Relaxed structures: Rh(111) on La2SiO5(−101) (X1 oxyorthosilicate structure)

The metal film is strained to fit the substrate, and the learned potential PET-MAD placed it. DFT then relaxed the substrate's upper half and the film's two nearest planes, with the rest of the film rigid.

The substrate's slab alone (16 La, 40 O and 8 Si atoms), relaxed in r2SCAN+rVV10:
64
Lattice="0 7.4629 0 -9.7047 0 0 0 0 31.0675" pbc="T T F"
O -1.15 0.617 5.5
O -4.599 3.894 5.761
O -7.136 2.738 5.928
O -2.465 5.598 6.047
O -7.154 6.543 6.165
La -8.573 0.905 6.425
La -2.511 2.685 6.361
Si -1.699 6.926 6.542
Si -5.698 3.066 6.633
La -4.842 6.151 6.825
La -8.412 4.7 6.858
O -0.263 2.878 7.126
O -4.922 1.775 7.206
O -0.341 6.518 7.402
O -2.771 0.322 7.454
O -6.142 4.211 7.765
O -2.663 3.203 8.635
O -8.469 0.986 8.927
O -6.057 7.144 8.937
O -3.936 5.603 9.116
O -8.627 4.664 9.195
La -3.975 1.091 9.443
La -0.358 2.798 9.576
Si -3.194 4.317 9.734
Si -7.126 0.577 9.789
La -0.274 6.537 9.946
La -6.351 4.889 10.086
O -1.666 0.945 10.34
O -6.379 1.868 10.385
O -4.241 3.455 10.637
O -1.83 4.703 10.556
O -7.688 6.955 10.896
O -4.089 0.476 11.826
O -7.572 3.997 12.092
O -0.278 2.757 12.171
O -5.435 5.586 12.337
O -0.44 6.51 12.378
La -5.459 2.565 12.633
La -1.827 0.919 12.777
Si -4.678 6.872 12.933
Si -8.62 3.138 12.997
La -1.748 4.66 13.149
La -7.837 6.366 13.277
O -3.185 2.792 13.524
O -7.882 1.849 13.611
O -5.749 0.316 13.773
O -3.345 6.458 13.808
O -9.149 4.252 14.097
O -5.667 3.244 14.95
O -1.767 0.939 15.321
O -9.047 7.122 15.27
O -6.887 5.681 15.511
O -1.838 4.576 15.602
La -6.971 1.304 15.895
La -3.399 2.756 15.861
Si -6.112 4.388 16.082
Si -0.411 0.525 16.181
La -3.242 6.553 16.301
La -9.305 4.769 16.373
O -4.661 0.915 16.554
O -9.342 1.847 16.677
O -4.676 4.715 16.789
O -7.208 3.557 16.953
O -0.965 6.842 17.226

The strained film alone (44 Rh atoms), relaxed in r2SCAN+rVV10:
44
Lattice="0 7.4629 0 -9.7047 0 0 0 0 31.0675" pbc="T T F"
Rh -4.182 0.539 19.539
Rh -6.829 1.217 19.539
Rh -9.475 1.896 19.539
Rh -2.417 2.574 19.539
Rh -5.064 3.253 19.539
Rh -7.711 3.931 19.539
Rh -0.653 4.61 19.539
Rh -3.3 5.288 19.539
Rh -5.946 5.966 19.539
Rh -8.593 6.645 19.539
Rh -1.535 7.323 19.539
Rh -5.7 0.082 21.653
Rh -8.346 0.76 21.653
Rh -1.288 1.439 21.653
Rh -3.935 2.117 21.653
Rh -6.582 2.796 21.653
Rh -9.229 3.474 21.653
Rh -2.171 4.152 21.653
Rh -4.817 4.831 21.653
Rh -7.464 5.509 21.653
Rh -0.406 6.188 21.653
Rh -3.053 6.866 21.653
Rh -0.16 0.306 23.75
Rh -2.807 0.984 23.75
Rh -5.454 1.663 23.75
Rh -8.101 2.341 23.75
Rh -1.043 3.02 23.75
Rh -3.689 3.698 23.75
Rh -6.336 4.377 23.75
Rh -8.983 5.055 23.75
Rh -1.925 5.733 23.75
Rh -4.572 6.412 23.75
Rh -7.218 7.09 23.75
Rh -4.278 0.532 25.937
Rh -6.924 1.21 25.937
Rh -9.571 1.889 25.937
Rh -2.513 2.567 25.937
Rh -5.16 3.246 25.937
Rh -7.807 3.924 25.937
Rh -0.749 4.603 25.937
Rh -3.395 5.281 25.937
Rh -6.042 5.96 25.937
Rh -8.689 6.638 25.937
Rh -1.631 7.316 25.937
